Relaxed structures from a DFT study of AlH3 adsorbed on Al-terminated Al3Ti(110)

They can include metastable forms and reference structures, such as a clean host or a free molecule. Learned potentials proposed many of the starting structures, and made any amorphous part.

A slab (Al67H3Ti18), relaxed in rev-vdW-DF2 with the first 48 atoms held:
88
Lattice="10.842 0 0 -2.7105 12.9145 0 0 0 25" pbc="T T F"
Al 1.355 2.152 6
Al 4.066 2.152 6
Al 6.776 2.152 6
Al 9.487 2.152 6
Al -1.355 6.457 6
Al 1.355 6.457 6
Al 4.066 6.457 6
Al 6.776 6.457 6
Al -1.355 10.762 6
Al 1.355 10.762 6
Al 4.066 10.762 6
Al 6.776 10.762 6
Al 0 0 7.355
Ti 2.711 0 7.355
Al 5.421 0 7.355
Ti 8.132 0 7.355
Ti 0 4.305 7.355
Al 2.71 4.305 7.355
Ti 5.421 4.305 7.355
Al 8.132 4.305 7.355
Al 0 8.61 7.355
Ti 2.711 8.61 7.355
Al 5.421 8.61 7.355
Ti 8.131 8.61 7.355
Al 1.355 2.152 8.71
Al 4.066 2.152 8.71
Al 6.776 2.152 8.71
Al 9.487 2.152 8.71
Al -1.355 6.457 8.71
Al 1.355 6.457 8.71
Al 4.066 6.457 8.71
Al 6.776 6.457 8.71
Al -1.355 10.762 8.71
Al 1.355 10.762 8.71
Al 4.066 10.762 8.71
Al 6.776 10.762 8.71
Ti 0 0 10.066
Al 2.711 0 10.066
Ti 5.421 0 10.066
Al 8.132 0 10.066
Al 0 4.305 10.066
Ti 2.71 4.305 10.066
Al 5.421 4.305 10.066
Ti 8.132 4.305 10.066
Ti 0 8.61 10.066
Al 2.711 8.61 10.066
Ti 5.421 8.61 10.066
Al 8.131 8.61 10.066
Al 1.353 2.154 11.409
Al 4.066 2.154 11.407
Al 6.777 2.154 11.393
Al 9.486 2.154 11.397
Al 1.357 6.453 11.409
Al 4.064 6.459 11.409
Al 6.776 6.457 11.409
Al 9.485 6.452 11.407
Al -1.352 10.757 11.384
Al 1.351 10.757 11.385
Al 4.064 10.77 11.414
Al 6.776 10.771 11.413
Ti -0.001 4.3 12.788
Ti 5.418 4.307 12.788
Ti 2.698 8.61 12.769
Ti 8.14 8.61 12.77
Ti -0.002 12.913 12.77
Ti 5.419 12.912 12.769
Al -0.002 8.587 12.948
Al -2.704 12.89 12.938
Al 2.7 12.887 12.938
Al 2.709 4.307 12.974
Al 8.129 4.298 12.984
Al 5.419 8.66 13.003
Al 6.765 2.127 14.026
Al 9.495 2.128 14.03
Al -1.325 10.752 14.022
Al 1.321 10.751 14.023
Al 1.354 2.146 14.063
Al 4.064 2.148 14.061
Al 1.357 6.463 14.063
Al 4.065 6.469 14.059
Al 6.775 6.469 14.061
Al 9.478 6.463 14.062
Al 6.848 10.732 14.147
Al 3.988 10.728 14.15
Al 5.418 12.475 15.519
H 4.201 11.169 15.81
H 6.636 11.169 15.809
H 8.128 0.308 16.929

A slab (Al67H3Ti18), relaxed in rev-vdW-DF2 with the first 48 atoms held:
88
Lattice="10.842 0 0 -2.7105 12.9145 0 0 0 25" pbc="T T F"
Al 1.355 2.152 6
Al 4.066 2.152 6
Al 6.776 2.152 6
Al 9.487 2.152 6
Al -1.355 6.457 6
Al 1.355 6.457 6
Al 4.066 6.457 6
Al 6.776 6.457 6
Al -1.355 10.762 6
Al 1.355 10.762 6
Al 4.066 10.762 6
Al 6.776 10.762 6
Al 0 0 7.355
Ti 2.711 0 7.355
Al 5.421 0 7.355
Ti 8.132 0 7.355
Ti 0 4.305 7.355
Al 2.71 4.305 7.355
Ti 5.421 4.305 7.355
Al 8.132 4.305 7.355
Al 0 8.61 7.355
Ti 2.711 8.61 7.355
Al 5.421 8.61 7.355
Ti 8.131 8.61 7.355
Al 1.355 2.152 8.71
Al 4.066 2.152 8.71
Al 6.776 2.152 8.71
Al 9.487 2.152 8.71
Al -1.355 6.457 8.71
Al 1.355 6.457 8.71
Al 4.066 6.457 8.71
Al 6.776 6.457 8.71
Al -1.355 10.762 8.71
Al 1.355 10.762 8.71
Al 4.066 10.762 8.71
Al 6.776 10.762 8.71
Ti 0 0 10.066
Al 2.711 0 10.066
Ti 5.421 0 10.066
Al 8.132 0 10.066
Al 0 4.305 10.066
Ti 2.71 4.305 10.066
Al 5.421 4.305 10.066
Ti 8.132 4.305 10.066
Ti 0 8.61 10.066
Al 2.711 8.61 10.066
Ti 5.421 8.61 10.066
Al 8.131 8.61 10.066
Al 1.362 2.15 11.384
Al 4.072 2.146 11.405
Al 6.78 2.152 11.384
Al 9.494 2.163 11.433
Al -1.347 6.446 11.432
Al 1.362 6.459 11.387
Al 4.072 6.464 11.407
Al 6.779 6.459 11.382
Al -1.36 10.762 11.415
Al 1.351 10.759 11.411
Al 4.063 10.765 11.412
Al 6.772 10.763 11.413
Ti 0.041 4.305 12.72
Ti 2.712 -0.001 12.781
Ti 8.127 0.021 12.796
Ti 5.431 4.305 12.771
Ti 2.712 8.609 12.782
Ti 8.128 8.591 12.795
Al 2.743 4.307 12.915
Al 8.148 4.304 12.894
Al 0.001 0.026 13.024
Al 0 8.581 13.024
Al 5.419 8.624 12.966
Al 2.707 12.902 12.964
Al 1.383 2.179 14.006
Al 6.748 2.152 14.024
Al 1.385 6.431 14.01
Al 6.748 6.459 14.023
Al 4.064 2.16 14.058
Al 4.064 6.452 14.062
Al -1.356 10.754 14.067
Al 1.352 10.763 14.065
Al 4.071 10.769 14.069
Al 6.784 10.763 14.069
Al 9.462 2.196 14.196
Al 9.463 6.413 14.194
Al -0.294 4.305 15.471
H 9.42 2.935 15.798
H 9.425 5.682 15.798
H 0.638 4.304 16.768

A slab (Al67H3Ti18), relaxed in rev-vdW-DF2 with the first 48 atoms held:
88
Lattice="10.842 0 0 -2.7105 12.9145 0 0 0 25" pbc="T T F"
Al 1.355 2.152 6
Al 4.066 2.152 6
Al 6.776 2.152 6
Al 9.487 2.152 6
Al -1.355 6.457 6
Al 1.355 6.457 6
Al 4.066 6.457 6
Al 6.776 6.457 6
Al -1.355 10.762 6
Al 1.355 10.762 6
Al 4.066 10.762 6
Al 6.776 10.762 6
Al 0 0 7.355
Ti 2.711 0 7.355
Al 5.421 0 7.355
Ti 8.132 0 7.355
Ti 0 4.305 7.355
Al 2.71 4.305 7.355
Ti 5.421 4.305 7.355
Al 8.132 4.305 7.355
Al 0 8.61 7.355
Ti 2.711 8.61 7.355
Al 5.421 8.61 7.355
Ti 8.131 8.61 7.355
Al 1.355 2.152 8.71
Al 4.066 2.152 8.71
Al 6.776 2.152 8.71
Al 9.487 2.152 8.71
Al -1.355 6.457 8.71
Al 1.355 6.457 8.71
Al 4.066 6.457 8.71
Al 6.776 6.457 8.71
Al -1.355 10.762 8.71
Al 1.355 10.762 8.71
Al 4.066 10.762 8.71
Al 6.776 10.762 8.71
Ti 0 0 10.066
Al 2.711 0 10.066
Ti 5.421 0 10.066
Al 8.132 0 10.066
Al 0 4.305 10.066
Ti 2.71 4.305 10.066
Al 5.421 4.305 10.066
Ti 8.132 4.305 10.066
Ti 0 8.61 10.066
Al 2.711 8.61 10.066
Ti 5.421 8.61 10.066
Al 8.131 8.61 10.066
Al 1.349 2.146 11.402
Al 4.066 2.148 11.404
Al 9.483 2.146 11.405
Al 6.774 2.152 11.405
Al 1.359 6.457 11.421
Al 4.075 6.466 11.372
Al 6.772 6.459 11.406
Al 9.482 6.453 11.391
Al -1.353 10.757 11.41
Al 1.356 10.758 11.393
Al 4.066 10.768 11.395
Al 6.774 10.759 11.413
Ti 2.708 0.01 12.772
Ti 8.137 0.009 12.776
Ti -0.03 4.276 12.753
Ti 5.42 4.288 12.773
Ti 8.143 8.605 12.791
Al 5.435 0.048 12.924
Al 2.704 4.25 12.934
Ti 2.729 8.62 12.909
Al 5.45 8.64 12.905
Al 0.001 0.006 12.962
Al 8.113 4.276 12.95
Al -0.006 8.55 12.958
Al 4.091 6.386 13.97
Al 9.434 6.41 14.032
Al 4.107 10.838 14.028
Al 1.332 10.912 14.015
Al 4.058 2.142 14.067
Al 1.341 2.15 14.063
Al 6.775 2.154 14.068
Al 9.483 2.152 14.06
Al 6.764 6.46 14.051
Al -1.355 10.766 14.061
Al 6.791 10.773 14.073
Al 1.267 6.2 14.153
H 3.275 8.223 14.677
Al 1.64 8.519 15.355
H 1.458 6.775 15.764
H 1.398 9.131 16.807

A slab (Al67H3Ti18), relaxed in rev-vdW-DF2 with the first 48 atoms held:
88
Lattice="10.842 0 0 -2.7105 12.9145 0 0 0 25" pbc="T T F"
Al 1.355 2.152 6
Al 4.066 2.152 6
Al 6.776 2.152 6
Al 9.487 2.152 6
Al -1.355 6.457 6
Al 1.355 6.457 6
Al 4.066 6.457 6
Al 6.776 6.457 6
Al -1.355 10.762 6
Al 1.355 10.762 6
Al 4.066 10.762 6
Al 6.776 10.762 6
Al 0 0 7.355
Ti 2.711 0 7.355
Al 5.421 0 7.355
Ti 8.132 0 7.355
Ti 0 4.305 7.355
Al 2.71 4.305 7.355
Ti 5.421 4.305 7.355
Al 8.132 4.305 7.355
Al 0 8.61 7.355
Ti 2.711 8.61 7.355
Al 5.421 8.61 7.355
Ti 8.131 8.61 7.355
Al 1.355 2.152 8.71
Al 4.066 2.152 8.71
Al 6.776 2.152 8.71
Al 9.487 2.152 8.71
Al -1.355 6.457 8.71
Al 1.355 6.457 8.71
Al 4.066 6.457 8.71
Al 6.776 6.457 8.71
Al -1.355 10.762 8.71
Al 1.355 10.762 8.71
Al 4.066 10.762 8.71
Al 6.776 10.762 8.71
Ti 0 0 10.066
Al 2.711 0 10.066
Ti 5.421 0 10.066
Al 8.132 0 10.066
Al 0 4.305 10.066
Ti 2.71 4.305 10.066
Al 5.421 4.305 10.066
Ti 8.132 4.305 10.066
Ti 0 8.61 10.066
Al 2.711 8.61 10.066
Ti 5.421 8.61 10.066
Al 8.131 8.61 10.066
Al 1.364 2.14 11.431
Al 4.074 2.154 11.387
Al 6.783 2.159 11.407
Al 9.49 2.154 11.382
Al 1.351 6.456 11.414
Al 4.062 6.453 11.411
Al 6.774 6.46 11.412
Al 9.483 6.458 11.413
Al -1.347 10.772 11.434
Al 1.362 10.758 11.384
Al 4.072 10.756 11.406
Al 6.78 10.761 11.383
Ti 0.043 12.913 12.721
Ti 8.143 0 12.77
Ti -0.003 4.286 12.795
Ti 5.423 4.304 12.783
Ti 2.713 8.607 12.78
Ti 8.127 8.63 12.796
Al 5.455 0.002 12.915
Al -2.693 12.913 12.895
Al 2.711 4.276 13.024
Al 8.13 4.319 12.967
Al 0.001 8.636 13.024
Al 5.417 8.597 12.965
Al 4.097 2.127 14.009
Al 9.459 2.153 14.023
Al 1.383 10.788 14.004
Al 6.747 10.762 14.023
Al 6.776 2.146 14.062
Al 1.355 6.449 14.066
Al -1.347 6.458 14.068
Al 4.063 6.457 14.065
Al 6.782 6.464 14.069
Al 4.064 10.769 14.059
Al 1.332 2.105 14.194
Al -1.381 10.805 14.2
Al 2.419 0 15.471
H 1.293 1.376 15.797
H -1.42 11.546 15.798
H 3.348 0.001 16.77

A slab (Al67H3Ti18), relaxed in rev-vdW-DF2 with the first 48 atoms held:
88
Lattice="10.842 0 0 -2.7105 12.9145 0 0 0 25" pbc="T T F"
Al 1.355 2.152 6
Al 4.066 2.152 6
Al 6.776 2.152 6
Al 9.487 2.152 6
Al -1.355 6.457 6
Al 1.355 6.457 6
Al 4.066 6.457 6
Al 6.776 6.457 6
Al -1.355 10.762 6
Al 1.355 10.762 6
Al 4.066 10.762 6
Al 6.776 10.762 6
Al 0 0 7.355
Ti 2.711 0 7.355
Al 5.421 0 7.355
Ti 8.132 0 7.355
Ti 0 4.305 7.355
Al 2.71 4.305 7.355
Ti 5.421 4.305 7.355
Al 8.132 4.305 7.355
Al 0 8.61 7.355
Ti 2.711 8.61 7.355
Al 5.421 8.61 7.355
Ti 8.131 8.61 7.355
Al 1.355 2.152 8.71
Al 4.066 2.152 8.71
Al 6.776 2.152 8.71
Al 9.487 2.152 8.71
Al -1.355 6.457 8.71
Al 1.355 6.457 8.71
Al 4.066 6.457 8.71
Al 6.776 6.457 8.71
Al -1.355 10.762 8.71
Al 1.355 10.762 8.71
Al 4.066 10.762 8.71
Al 6.776 10.762 8.71
Ti 0 0 10.066
Al 2.711 0 10.066
Ti 5.421 0 10.066
Al 8.132 0 10.066
Al 0 4.305 10.066
Ti 2.71 4.305 10.066
Al 5.421 4.305 10.066
Ti 8.132 4.305 10.066
Ti 0 8.61 10.066
Al 2.711 8.61 10.066
Ti 5.421 8.61 10.066
Al 8.131 8.61 10.066
Al 1.358 2.154 11.406
Al 4.062 2.155 11.405
Al 6.782 2.154 11.404
Al 9.487 2.153 11.407
Al 6.779 6.449 11.409
Al 9.485 6.448 11.411
Al 1.358 6.455 11.413
Al 4.064 6.453 11.409
Al -1.366 10.763 11.381
Al 1.344 10.759 11.399
Al 4.072 10.76 11.399
Al 6.781 10.763 11.383
Ti 2.698 0 12.761
Ti 0.002 4.299 12.786
Ti 5.424 4.282 12.787
Ti 2.715 8.606 12.776
Ti 8.134 8.599 12.766
Ti 5.439 12.913 12.76
Al 0.003 0.009 12.95
Al 2.714 12.848 12.86
Al 2.709 4.302 12.961
Al 8.138 4.295 12.96
Al -0.006 8.555 12.967
Al 5.435 8.556 12.971
Al -1.367 10.751 14.01
Al 6.807 10.751 14.014
Al 1.36 2.141 14.06
Al 4.064 2.148 14.056
Al 6.785 2.146 14.054
Al 9.488 2.14 14.06
Al 1.365 6.447 14.071
Al 4.067 6.442 14.069
Al 6.783 6.427 14.071
Al 9.487 6.432 14.071
Al 1.312 10.664 14.13
Al 4.127 10.67 14.131
Al 2.712 12.479 15.514
H 1.513 11.239 15.784
H 3.924 11.25 15.783
H 5.421 0.608 16.715
